Relaxed surfaces of KHg4Ga5S12 (P1)

Miller indices refer to the conventional cell with roughly a = 8.6 Å, b = 8.6 Å, c = 8.6 Å, alpha = 107.5°, beta = 107.5°, gamma = 107.5°. A slab's termination, or an adsorbate's site, needn't be the most stable one. Unless it was free, the lattice is the bulk crystal's, which may come from another functional.

A (101) slab (15 Ga, 12 Hg, 3 K and 36 S atoms), relaxed in r2SCAN with the first 22 atoms held:
66
Lattice="8.6941 0 0 0.2885 13.8231 0 0 0 28.171" pbc="T T F"
Hg 6.437 10.288 12.127
S 8.144 8.461 12.373
S 7.323 12.665 12.648
S 6.254 2.439 12.791
Ga 4.507 3.922 12.806
S 5.419 5.963 13.303
Hg 3.476 7.737 13.33
S 4.431 10.089 13.66
K 3.811 13.468 14.034
S 2.852 3.09 14.081
Hg 1.078 4.936 14.062
Ga 8.848 8.626 14.499
Ga 8.203 12.36 14.748
S 1.13 10.715 14.968
S 1.784 7.186 15.087
S 0.333 0.456 15.171
Hg 7.261 2.316 15.206
Ga 6.25 5.963 15.44
Ga 5.438 9.809 15.639
S 7.998 4.626 15.9
S 7.04 8.146 15.896
S 6.361 11.88 16.044
Hg 1.435 3.617 7.843
S 2.274 1.447 7.971
S 1.113 5.89 8.259
S 8.779 9.312 8.3
Ga 7.532 10.951 8.939
S 8.054 13.091 9.017
S 7.227 3.212 9.139
Hg 5.824 1.383 9.627
S 5.555 10.096 9.56
K 6.772 6.767 9.695
Ga 2.56 1.767 10.157
Hg 3.843 11.64 10.223
Ga 1.94 5.599 10.344
Hg 1.189 9.161 10.526
S 3.554 3.898 10.618
S 4.121 0.263 10.844
S 3.075 7.504 10.816
Ga 8.962 13.109 11.097
Ga 7.912 3.097 11.282
S 0.808 1.398 11.633
S 1.827 11.544 11.567
S 0.13 5.135 11.726
Hg 3.828 3.353 16.407
S 5.413 1.397 16.75
S 4.61 5.676 17.013
S 3.811 9.173 17.101
Ga 2.026 10.626 17.181
S 2.94 12.768 17.335
Hg 0.623 0.658 17.679
S 1.658 2.994 17.889
Hg 7.57 11.648 18.514
K 0.635 6.243 18.568
S 0.608 9.926 18.703
Ga 6.263 1.751 18.835
Ga 4.254 12.905 19.084
Ga 5.444 5.314 19.203
Hg 5.264 9.004 19.21
S 7.759 0.169 19.491
Ga 3.1 2.933 19.51
S 7.02 3.724 19.464
S 6.462 7.137 20.028
S 5.396 11.385 20.134
S 4.291 1.092 20.153
S 3.539 4.852 20.414

A (01-1) slab (10 Ga, 8 Hg, 2 K and 24 S atoms), relaxed in r2SCAN with the first 15 atoms held:
44
Lattice="8.7435 0 0 -3.4942 8.716 0 0 0 28.3926" pbc="T T F"
Ga -0.861 7.016 11.933
S 1.929 0.418 12.187
K 2.59 4.064 12.494
S 3.339 7.493 12.836
S 7.602 2.809 13.639
Hg 8.588 0.382 13.675
S 0.088 6.095 13.757
S 4.081 1.562 14.636
Hg 1.621 7.931 14.702
S 4.947 5.001 14.842
Ga 5.844 2.967 15.106
Hg -1.758 6.443 15.406
S 0.783 0.006 16.033
S 1.457 3.539 16.146
Ga 2.473 1.483 16.283
Hg 6.672 2.6 7.537
S 2.518 0.869 7.883
S -1.952 6.012 7.854
Ga -0.655 7.571 8.641
Hg 4.078 2.532 8.821
S 3.354 4.802 9.195
S 4.171 8.167 9.291
Ga 5.152 6.044 9.413
Hg 0.711 1.134 9.938
S 0.147 3.489 10.244
S 0.797 7.021 10.292
Ga 2.61 8.473 10.922
S 5.314 1.881 11.078
Ga 7.05 3.354 11.439
S 6.138 5.544 11.511
Hg 3.434 5.097 16.829
S 2.656 7.493 17.035
S 6.815 2.355 17.125
Ga -0.178 3.758 17.791
S -0.843 5.961 17.949
S 3.346 0.882 18.307
Ga 0.86 7.427 18.372
Ga 5.242 2.103 18.815
K 5.244 8.25 19.052
S 4.571 4.267 19.267
Hg 2.371 3.667 19.821
S 0.173 2.938 19.875
S 6.136 0.741 20.428
S 1.474 7.717 20.545
